Crystal record: Ti3PtB4 (Pmmm)

This crystal was built from V3PtB4 (Pmmm; itself a constructed crystal) by replacing V by Ti.

r2SCAN: meta-GGA DFT (VASP), gave the structure
RPA@r2SCAN: random-phase approximation (VASP), at the r2SCAN geometry
PET-OMat-S: machine-learned potential, relaxed for itself
SG4: plane-wave DFT (VASP), relaxed for itself

Computing times, on virtual CPUs of a shared Intel Xeon server
Method | k-points | One run
r2SCAN (VASP) | 13×12×5 | not given
SG4 (VASP) | 13×12×5 | not given
RPA@r2SCAN (VASP) | n/a | not given
PET-OMat-S | n/a | under 1 s on 1 CPU
PBEsol+DMFT (w2dynamics) | 12×10×4 | 14 min on 8 CPUs
One run is the wall time to compute the 8-atom cell from scratch, at fixed geometry with those k-points, plus any analysis of its bands, orbitals and charges, which differs between methods. The RPA's time for a cell covers about twenty starts of its program, on the primitive cell and several k-meshes, which count as one run. DMFT's k-points and times are for primitive cells, which can have fewer atoms, and one run covers its bands and all the iterations of its loop.

The RPA's numerical error is about 5 meV per atom in a crystal with a clear gap and 15 in one without, or at times three times that, so it doesn't resolve smaller differences. SG4 is a GGA for solids, built on the semiclassical atom's expansion to fourth order. The density of states is a broadened average over interpolated bands, and can be 20% or more from the value at the Fermi level itself.

Method | Formation energy (eV/atom) | Volume per atom (Å³) | Bulk modulus (GPa) | Density of states at E_F (states/eV per atom)
r2SCAN | −1.052 | 10.29 | n/a | 0.30
RPA@r2SCAN | −0.992 | n/a | n/a | n/a
PET-OMat-S | −0.981 | 10.34 | 223 | n/a
SG4 | −1.066 | 10.08 | n/a | 0.32

It has no band gap in r2SCAN, and the states at the Fermi level are mainly Ti d and Pt d. Dynamical mean-field theory (PBEsol+DMFT in w2dynamics; U = 3.7 eV and J = 0.57 eV on Ti d) describes the paramagnet at 600 K. Such results depend on U and J. The paramagnet is a Fermi liquid. It has a mass enhancement of 1.1 and no large unscreened d moment.

At 0 K, PET-OMat-S finds it unstable, with imaginary vibration in a supercell of 32 atoms (down to 28i cm⁻¹).

{"space_group": "Pmmm (No. 47)", "abc_angstrom": [3.031, 3.316, 8.19], "angles": [90, 90, 90], "sites": [["B", "2r", 0, 0.5, 0.217], ["B", "2t", 0.5, 0.5, 0.107], ["Ti", "1a", 0, 0, 0], ["Ti", "2s", 0.5, 0, 0.3036], ["Pt", "1g", 0, 0.5, 0.5]]}